Relaxed structures: amorphous Hf75Si25 oxynitride with 50% N

A learned potential made each cell by melting and quenching, and DFT then relaxed it at 0 K.

A cell of the glass, with its volume free (Hf30N32O32Si10), relaxed in r2SCAN+rVV10:
104
Lattice="10.9743 0 0 0 10.9743 0 0 0 10.9743" pbc="T T T"
N 2.052 5.994 0.132
N 5.046 6.378 0.131
N 9.807 10.653 0.296
O 5.042 2.921 0.435
Hf 0.462 9.341 0.359
Hf 6.442 4.764 0.718
N 2.281 3.434 0.785
Hf 3.133 1.642 0.908
N 10.704 2.867 0.977
O 7.588 3.087 1.029
O 4.786 0.018 1.14
Hf 6.356 1.472 1.147
Hf 3.292 7.276 1.152
O 6.404 8.455 1.267
N 1.691 0.351 1.656
Hf 9.218 4.026 1.818
O 1.693 8.511 1.751
Si 9.089 10.311 1.812
O 9.298 8.693 1.927
N 7.555 0.011 1.975
Hf 1.338 4.887 1.967
O 7.779 5.621 2.099
O 5.504 4.644 2.521
Hf 0.28 1.629 2.601
O 4.141 8.551 2.612
N 10.476 5.542 2.684
O 2.938 5.869 2.735
O 3.774 2.212 2.781
Hf 5.953 9.599 2.776
Hf 2.65 9.918 2.977
N 9.934 0.061 3.134
Hf 9.308 7.193 3.222
O 6.152 1.7 3.302
N 9.393 2.87 3.528
Hf 3.884 4.284 3.61
N 1.449 3.697 3.761
N 7.014 7.873 3.825
Si 4.64 1.401 3.92
Hf 6.685 5.846 3.925
Hf 8.111 1.175 4.06
N 4.349 10.722 4.082
O 1.088 1.079 4.448
O 10.495 8.245 4.412
O 7.141 10.35 4.474
Hf 10.416 4.393 4.56
N 8.615 5.671 4.767
N 1.865 9.454 4.791
N 4.91 5.473 4.901
Hf 10.889 10.41 4.938
N 4.237 2.484 5.205
Si 7.076 8.898 5.212
Hf 1.883 2.576 5.599
O 9.444 0.767 5.671
O 7.031 2.067 5.694
O 0.103 6.01 5.886
Hf 1.043 7.874 5.94
Hf 3.83 9.54 5.991
N 5.704 8.808 6.197
Si 5.564 2.422 6.322
N 8.334 8.586 6.265
N 10.913 3.298 6.402
N 3.08 7.67 6.416
O 2.482 4.463 6.494
Hf 3.989 5.821 6.622
Hf 9.004 6.569 6.617
N 10.935 9.353 6.87
O 1.808 1.201 7.033
O 5.536 3.917 7.113
Hf 9.387 2.128 7.204
N 7.17 6.057 7.314
Si 9.353 9.286 7.503
O 5.201 1.478 7.589
Hf 0.76 4.931 7.608
O 8.06 3.488 7.668
Si 6.886 4.544 7.933
Hf 6.603 7.975 7.866
O 1.398 6.799 8.09
N 3.628 9.886 8.076
O 8.856 10.791 8.058
O 9.906 5.551 8.184
N 4.668 6.777 8.414
Hf 2.186 0.197 8.635
N 8.858 8.054 8.558
Hf 2.894 8.019 8.735
N 9.83 2.07 9.282
Hf 5.016 2.543 9.32
N 3.573 4.341 9.318
O 0.855 3.952 9.524
N 6.202 4.469 9.508
Si 4.777 5.543 9.574
O 1.313 9.611 9.571
N 6.243 8.843 9.674
Hf 8.594 0.515 9.89
N 3.489 1.139 9.865
Hf 9.41 6.623 9.876
N 6.51 0.95 10.087
Hf 4.906 10.329 10.074
Si 10.434 3.28 10.319
Si 2.293 4.458 10.415
O 9.478 4.618 10.637
O 3.62 8.707 10.605
O 7.545 6.584 10.692
O 10.722 7.605 10.848
Si 6.303 7.653 10.882

A cell of the glass, with its volume free (Hf30N32O32Si10), relaxed in r2SCAN+rVV10:
104
Lattice="10.9478 0 0 0 10.9478 0 0 0 10.9478" pbc="T T T"
Si 1.18 9.169 0.219
Si 9.625 0.392 0.301
O 0.026 10.395 0.448
N 6.111 2.759 0.49
Si 7.34 3.953 0.48
Si 2.77 0.626 0.629
O 2.178 6.345 0.581
O 9.06 8.214 0.639
N 3.755 4.345 0.678
N 10.634 5.667 0.853
Si 3.734 6.04 0.886
O 4.421 0.713 1.174
O 8.631 3.444 1.376
Hf 5.531 8.054 1.387
Si 5.186 3.783 1.451
N 6.479 5.086 1.489
Hf 1.335 4.643 1.594
N 1.045 8.585 1.818
O 6.281 10.133 1.883
N 9.267 0.456 1.966
N 1.939 0.814 2.101
Hf 10.143 7.295 2.069
O 0.093 3.163 2.222
O 4.013 9.228 2.274
Si 4.772 10.668 2.42
N 4.056 6.593 2.48
O 6.843 7.515 2.701
Hf 0.162 10.395 2.684
Si 7.121 5.88 2.927
Hf 9.298 2.259 3.003
O 4.936 3.335 3
O 8.777 5.953 3.174
Hf 7.912 10.184 3.241
Hf 2.454 8.04 3.324
N 9.659 8.969 3.44
Hf 1.589 2.167 3.539
N 2.199 4.232 3.5
O 7.369 1.257 3.621
N 0.801 6.706 3.681
O 4.684 0.221 3.925
N 10.742 1.223 4.116
Hf 4.284 5.075 4.159
N 6.45 5.157 4.324
O 8.422 3.319 4.486
Si 1.287 5.29 4.541
N 1.337 9.698 4.479
Hf 6.436 2.846 4.624
O 7.212 9.625 4.964
O 3.492 8.38 5.116
Hf 10.655 8.064 5.185
N 2.347 1.344 5.304
Hf 8.778 5.187 5.301
Hf 3.4 10.399 5.294
O 4.461 3.546 5.404
O 2.689 5.774 5.372
N 0.021 4.74 5.533
Hf 0.521 0.22 5.736
N 8.975 7.076 6.256
N 10.093 9.679 6.316
O 6.202 2.154 6.515
Hf 8.086 8.997 6.599
Hf 3.653 2.271 6.709
O 0.992 7.71 6.8
N 4.194 0.262 6.995
N 8.075 4.471 7.055
Hf 2.888 6.869 7.121
O 4.797 6.523 7.22
O 8.082 0.02 7.282
Hf 0.461 4.134 7.453
O 10.419 2.269 7.64
Hf 6.12 0.288 7.72
O 6.331 9.017 7.652
N 1.573 10.635 7.707
N 1.992 2.767 7.878
Hf 0.166 9.142 8.105
Hf 6.619 3.731 8.319
Hf 8.569 6.027 8.326
O 4.597 3.445 8.365
N 2.159 5.426 8.451
O 3.508 8.353 8.461
Hf 8.916 1.254 8.616
Hf 5.448 7.6 8.783
N 10.352 5.15 8.92
O 6.628 5.991 8.862
O 8.762 8.253 8.873
Hf 3.345 10.288 8.897
O 10.311 10.771 8.895
Hf 0.925 1.298 8.987
N 6.974 1.778 9.034
N 5.246 10.664 9.527
Hf 3 3.641 9.558
N 8.053 4.255 9.919
Hf 0.883 6.215 9.925
N 0.705 8.207 9.869
N 2.65 1.588 10.165
N 10.1 1.817 10.404
Si 8.234 8.875 10.354
N 8.237 10.62 10.465
O 1.183 3.914 10.611
O 6.679 8.347 10.578
Hf 9.968 3.905 10.741
Hf 6.353 0.767 10.761
O 4.597 6.99 10.806
N 2.59 10.027 10.837

A cell of the glass, with its volume free (Hf30N32O32Si10), relaxed in r2SCAN+rVV10:
104
Lattice="10.9086 0 0 0 10.9086 0 0 0 10.9086" pbc="T T T"
N 0.048 5.047 0.039
Hf 0.73 3.147 0.21
N 9.893 1.784 0.361
Si 0.966 6.435 0.403
N 1.584 1.192 0.507
O 8.915 6.767 0.495
O 8.057 9.439 0.524
Si 0.057 0.439 0.738
Hf 6.32 3.833 0.69
Si 5.726 0.914 0.786
N 2.634 3.791 0.933
O 3.456 8.702 1.196
Hf 3.131 1.839 1.634
Hf 9.311 5.144 1.714
O 5.904 10.439 1.661
N 5.227 5.317 1.76
Si 7.118 9.261 1.78
O 5.346 2.196 1.947
O 6.063 8.015 1.874
Hf 3.138 5.473 2.091
N 1.152 6.554 2.09
N 10.737 3.713 2.284
O 10.778 0.39 2.417
Hf 9.442 2.135 2.494
O 2.962 0.03 2.563
N 7.877 3.872 2.719
Si 5.651 6.646 2.727
Hf 4.155 9.344 2.932
O 4.111 7.17 3.239
N 7.81 9.502 3.277
O 1.939 2.129 3.416
O 9.581 6.3 3.366
Si 0.21 7.052 3.385
O 10.816 8.655 3.354
O 8.034 1.262 3.676
Hf 6.338 2.389 3.798
O 2.695 4.623 3.877
Hf 1.453 0.201 4.037
Hf 0.839 3.679 4.109
N 6.643 6.493 4.059
N 5.489 0.529 4.275
O 10.359 2.239 4.427
Si 6.746 10.257 4.397
N 2.781 9.494 4.527
Hf 9.356 9.17 4.621
Hf 7.991 5.133 4.746
O 5.568 9.061 4.712
O 5.088 3.498 4.951
N 0.804 6.675 4.971
O 7.637 3.046 5.446
N 10.602 10.687 5.464
Hf 9.039 1.312 5.645
O 2.647 0.916 5.674
O 9.911 4.865 5.655
Hf 2.421 7.957 5.707
N 7.893 10.442 5.655
Hf 3.452 4.406 5.818
Hf 5.75 7.177 5.833
O 3.853 6.374 5.922
Hf 4.314 10.72 5.947
N 9.066 7.517 5.995
Si 10.391 6.409 6.052
N 1.583 3.477 6.19
N 6.756 5.462 6.474
Hf 6.215 3.581 6.842
O 4.095 8.776 6.817
O 5.91 0.876 6.998
N 1.164 8.671 7.138
N 6.64 8.481 7.342
Hf 2.523 1.891 7.483
N 4.188 3.255 7.496
Si 8.253 7.908 7.519
Hf 10.788 10.276 7.519
O 10.785 6.204 7.666
Hf 7.495 10.592 7.699
N 9.091 1.058 7.768
Hf 0.689 4.291 7.81
O 2.343 5.592 8.126
N 3.749 0.363 8.239
N 9.126 9.2 8.299
O 1.151 0.608 8.395
O 7.02 2.769 8.451
O 9.803 3.778 8.745
O 8.232 6.786 8.666
Hf 1.586 7.441 8.671
Hf 4.967 9.083 8.665
Hf 5.284 1.674 9.09
N 1.735 3.161 9.157
O 6.209 10.527 9.276
N 2.914 8.831 9.529
Hf 8.637 2.271 9.574
Hf 9.381 5.62 9.692
Hf 3.274 4.446 9.775
Hf 2.419 10.825 9.92
N 5.035 3.627 10.097
N 0.177 7.357 10.086
O 5.072 7.647 10.074
Hf 9.533 8.706 10.338
N 0.1 10.048 10.598
O 8.179 4.285 10.777
N 2.697 6.359 10.838
Si 3.598 7.844 10.764
N 4.218 0.831 10.9
N 6.938 1.725 10.874

A cell of the glass, with its volume free (Hf30N32O32Si10), relaxed in r2SCAN+rVV10:
104
Lattice="10.9594 0 0 0 10.9594 0 0 0 10.9594" pbc="T T T"
O 6.624 9.896 0.018
Hf 9.232 2.227 0.083
O 1.296 10.429 0.111
N 4.361 0.744 0.285
O 7.267 1.925 0.517
O 0.122 6.145 0.598
Hf 8.547 9.364 0.611
Si 3.263 1.923 0.73
N 3.46 3.618 0.84
O 8.466 7.049 1.317
Hf 6.788 3.776 1.425
N 8.944 4.091 1.394
Hf 6.057 0.635 1.505
O 1.798 8.351 1.468
Si 0.946 9.697 1.472
O 10.345 1.675 1.7
O 10.303 9.479 1.654
O 2.646 1.529 2.158
Si 2.834 4.359 2.221
O 1.174 4.437 2.334
Hf 1.278 6.657 2.287
N 7.984 10.619 2.308
N 3.236 5.99 2.36
Si 7.655 6.529 2.651
N 5.921 2.436 2.78
N 6.468 5.34 2.821
O 6.698 7.874 2.921
O 1.073 10.622 2.88
Hf 10.3 3.452 2.952
Hf 9.817 0.294 3.117
Hf 4.783 6.958 3.278
Si 1.834 1.042 3.422
O 5.587 10.764 3.428
O 3.316 3.622 3.605
N 8.965 2.076 3.911
O 8.785 6.343 3.912
N 3.598 8.44 3.923
N 0.726 2.162 3.966
Hf 7.228 9.539 3.975
N 0.614 7.314 4.07
Hf 6.995 1.692 4.405
Hf 5.167 4.119 4.471
N 9.242 8.88 4.525
Si 10.002 7.375 4.644
O 2.821 0.77 4.705
N 10.444 4.257 4.92
Hf 4.204 10.079 4.933
Hf 1.895 3.535 5.149
N 4.866 6.065 5.097
N 8.02 0.03 5.317
N 6.858 3.49 5.336
Hf 2.372 7.621 5.368
N 10.74 0.103 5.541
Hf 8.292 4.877 5.591
Hf 10.139 2.211 5.71
N 5.95 9.083 5.661
Si 9.411 10.052 5.769
N 1.824 5.451 5.994
O 5.56 0.892 6.094
N 3.941 3.425 6.233
O 9.951 6.81 6.221
N 2.601 9.491 6.157
Hf 1.614 0.21 6.54
N 1.058 2.426 6.725
Hf 5.73 7.201 6.707
N 9.238 3.669 7.039
Hf 0.001 5.095 7.045
N 7.481 6.166 7.014
O 3.496 7.269 7.112
Hf 6.898 10.364 7.053
N 9.03 9.557 7.346
Hf 3.362 5.033 7.399
Hf 4.873 2.092 7.583
O 8.607 1.244 8.018
O 3.119 1.095 8.074
O 6.669 3.074 8.094
Hf 8.733 7.57 8.174
Si 8.347 2.873 8.257
N 5.037 5.965 8.34
N 6.511 8.68 8.358
O 0.943 10.79 8.436
N 1.478 4.616 8.57
O 5.873 0.266 8.663
Hf 1.445 2.578 8.766
N 10.235 6.195 8.831
Hf 9.939 10.751 8.92
Hf 6.708 5.046 8.972
O 3.894 3.555 9.052
Hf 3.798 7.532 9.137
O 1.869 7.913 9.173
O 10.625 1.987 9.49
Si 5.824 9.772 9.525
N 8.545 3.799 9.703
Hf 1.071 6.262 9.785
O 7.781 6.553 9.781
O 9.413 8.851 9.796
N 4.226 9.351 9.834
Hf 2.82 10.809 9.851
O 3.224 5.879 10.325
O 2.158 1.796 10.489
Si 4.144 4.469 10.466
O 9.103 0.184 10.693
N 5.781 4.626 10.783
Hf 9.209 5.571 10.802

A cell of the glass, with its volume free (Hf30N32O32Si10), relaxed in r2SCAN+rVV10:
104
Lattice="10.9058 0 0 0 10.9058 0 0 0 10.9058" pbc="T T T"
N 5.416 7.228 0.001
Hf 5.977 9.448 0.027
O 4.872 0.349 0.074
N 9.641 10.372 0.092
N 1.311 1.628 0.444
O 8.282 2.327 0.432
Hf 4.59 4.455 0.41
Hf 10.458 5.431 0.658
O 1.075 4.232 0.76
O 10.89 7.371 1.004
N 5.385 2.697 1.148
Si 1.554 7.993 1.207
O 1.341 9.576 1.247
Hf 8.423 0.564 1.426
Si 6.228 6.985 1.485
O 7.743 7.7 1.46
O 4.39 9.425 1.679
O 6.981 10.115 1.874
O 5.968 5.456 1.96
Hf 5.007 0.48 2.105
Hf 1.776 2.732 2.08
N 3.367 4.238 2.081
O 9.336 4.79 2.114
N 2.162 7.435 2.735
N 3.4 1.573 2.77
O 5.736 7.695 2.911
O 9.453 0.128 3.05
Hf 4.846 3.125 3.197
N 6.581 1.43 3.329
O 0.871 1.398 3.436
Hf 2.483 5.447 3.444
Si 9.945 4.22 3.528
N 0.781 4.271 3.471
Hf 3.887 8.633 3.492
Hf 7.889 8.687 3.492
N 9.256 2.613 3.735
O 6.772 3.96 3.786
Si 10.25 1.19 4.023
Si 7.568 2.583 4.143
N 9.801 8.601 4.146
O 4.607 10.472 4.087
Hf 5.957 5.846 4.183
O 7.62 6.912 4.445
Hf 0.779 8.004 4.424
Hf 2.693 0.885 4.57
N 4.043 4.633 4.653
N 2.232 9.479 4.705
O 4.427 7.213 4.923
N 9.647 5.035 4.973
N 4.447 1.957 5.237
O 1.665 6.308 5.243
N 7.406 9.778 5.155
Hf 6.044 0.49 5.263
N 10.436 0.68 5.624
N 1.991 2.808 5.665
O 7.243 2.267 5.791
Si 3.625 3.344 5.771
Hf 0.584 4.664 5.82
Hf 9.38 9.771 5.9
N 6.389 5.221 6.141
Hf 8.38 6.072 6.214
Si 2.028 9.418 6.425
N 0.459 8.726 6.596
O 2.309 0.139 6.737
Hf 4.394 6.154 6.746
O 5.426 10.534 6.988
Hf 0.708 1.634 7.071
N 8.751 7.983 7.054
N 4.211 4.023 7.25
O 3.229 8.846 7.342
N 0.001 3.471 7.438
Hf 6.531 3.565 7.414
N 10.625 6.051 7.372
O 8.379 10.55 7.646
Si 10.374 7.71 7.651
Hf 6.813 9.066 7.652
N 5.753 7.271 7.838
N 8.273 4.793 8.013
Si 10.016 4.685 8.19
O 3.112 6.405 8.24
Hf 3.85 0.103 8.276
O 2.479 1.99 8.411
N 5.03 1.925 8.549
Si 3.753 3.082 8.611
O 7.79 2.321 8.823
N 0.01 1.047 8.959
Hf 8.938 0.641 9.208
O 10.495 8.148 9.224
O 5.034 9.501 9.158
Hf 3.517 7.98 9.282
Hf 6.771 6.507 9.421
O 2.5 10.019 9.499
N 7.514 8.543 9.626
N 10.287 4.263 9.831
N 6.194 4.388 9.761
Hf 1.167 3.025 9.897
N 3.164 3.871 9.97
Hf 8.214 3.943 10.118
Hf 6.075 1.883 10.312
O 7.232 0.205 10.413
O 8.583 6.061 10.564
Hf 0.893 10.767 10.572
Hf 9.197 8.33 10.735
O 2.403 7.455 10.851

A cell of the glass, with its volume free (Hf30N32O32Si10), relaxed in r2SCAN+rVV10:
104
Lattice="10.8185 0 0 0 10.8185 0 0 0 10.8185" pbc="T T T"
Si 4.982 1.456 0.011
Hf 2.296 6.246 0.137
O 8.116 7.214 0.061
N 1.743 10.792 0.106
O 2.814 8.288 0.247
O 9.862 10.198 0.248
N 7.231 4.853 0.732
Hf 0.939 3.593 0.789
Hf 0.769 8.991 0.758
O 9.977 4.693 1.017
O 8.127 2.094 1.135
Hf 4.495 8.966 1.207
Hf 8.09 0.086 1.426
O 5.375 7.138 1.434
N 4.926 2.027 1.589
Si 2.096 0.461 1.726
Hf 8.546 6.15 1.774
N 1.916 2.156 1.907
N 2.203 5.043 1.908
Hf 6.357 3.407 2.02
N 0.902 7.373 2.017
N 6.38 9.987 2.147
O 9.061 8.239 2.401
N 3.523 10.473 2.408
N 0.972 10.287 2.595
Si 2.029 6.461 2.931
Hf 3.151 3.368 3.054
N 4.98 4.568 3.064
N 3.376 7.582 3.117
O 7.122 6.896 3.168
O 8.823 10.703 3.315
Hf 5.098 0.614 3.501
Hf 5.149 6.535 3.523
N 9.369 5.529 3.638
Hf 10.495 7.515 3.716
Hf 7.469 8.907 3.737
N 6.789 2.632 3.831
Hf 2.524 9.314 4.102
Hf 0 0.317 4.192
N 9.965 2.267 4.231
N 1.164 6.11 4.38
N 4.174 2.283 4.542
Hf 8.073 1.471 4.731
O 1.934 3.726 4.676
Hf 10.661 4.097 4.684
N 6.695 10.666 4.839
N 0.42 9.059 4.912
Si 8.438 5.993 5.02
Hf 5.525 3.818 5.112
O 5.896 8.121 5.113
N 3.914 10.45 5.116
N 8.794 7.719 5.225
O 1.549 0.768 5.26
N 6.917 5.417 5.519
N 4.364 5.602 5.563
O 2.725 7.828 5.77
Hf 2.398 5.58 5.977
Hf 3.106 1.552 6.124
N 9.286 4.943 6.14
O 9.54 0.034 6.234
Hf 5.468 9.976 6.277
Hf 9.987 8.795 6.457
Hf 5.766 6.746 6.698
N 7.837 2.027 6.756
O 0.807 4.537 6.984
O 5.622 3.435 7.161
O 4.619 0.839 7.34
Si 9.261 1.296 7.292
O 10.48 2.301 7.28
O 2.924 3.481 7.307
Si 3.052 8.041 7.332
Si 10.299 5.375 7.394
N 10.702 7.035 7.454
O 4.632 8.41 7.492
Hf 7.623 4.625 7.591
N 7.55 6.727 8.008
N 2.598 6.511 8.066
O 2.066 1.273 8.216
Hf 6.302 1.793 8.163
N 1.883 8.999 8.152
O 6.505 10.331 8.16
Hf 1.08 2.997 8.478
O 5.513 5.568 8.462
Si 1.154 7.452 8.56
O 9.467 9.051 8.586
O 9.046 0.768 8.841
N 9.492 4.914 8.831
Hf 3.922 4.347 8.865
O 7.346 3.319 9.151
Hf 9.143 7.017 9.219
Hf 2.718 10.553 9.276
Si 9.078 10.189 9.636
O 4.557 2.579 9.676
Si 6.086 10.041 9.733
N 1.965 4.304 9.942
N 0.494 7.317 10.105
O 5.646 8.466 10.104
O 6.483 1.077 10.173
O 10.642 2.639 10.196
Hf 6.095 6.467 10.431
O 7.652 9.867 10.383
N 4.527 10.621 10.404
O 4.181 5.67 10.496
Hf 8.77 3.551 10.568
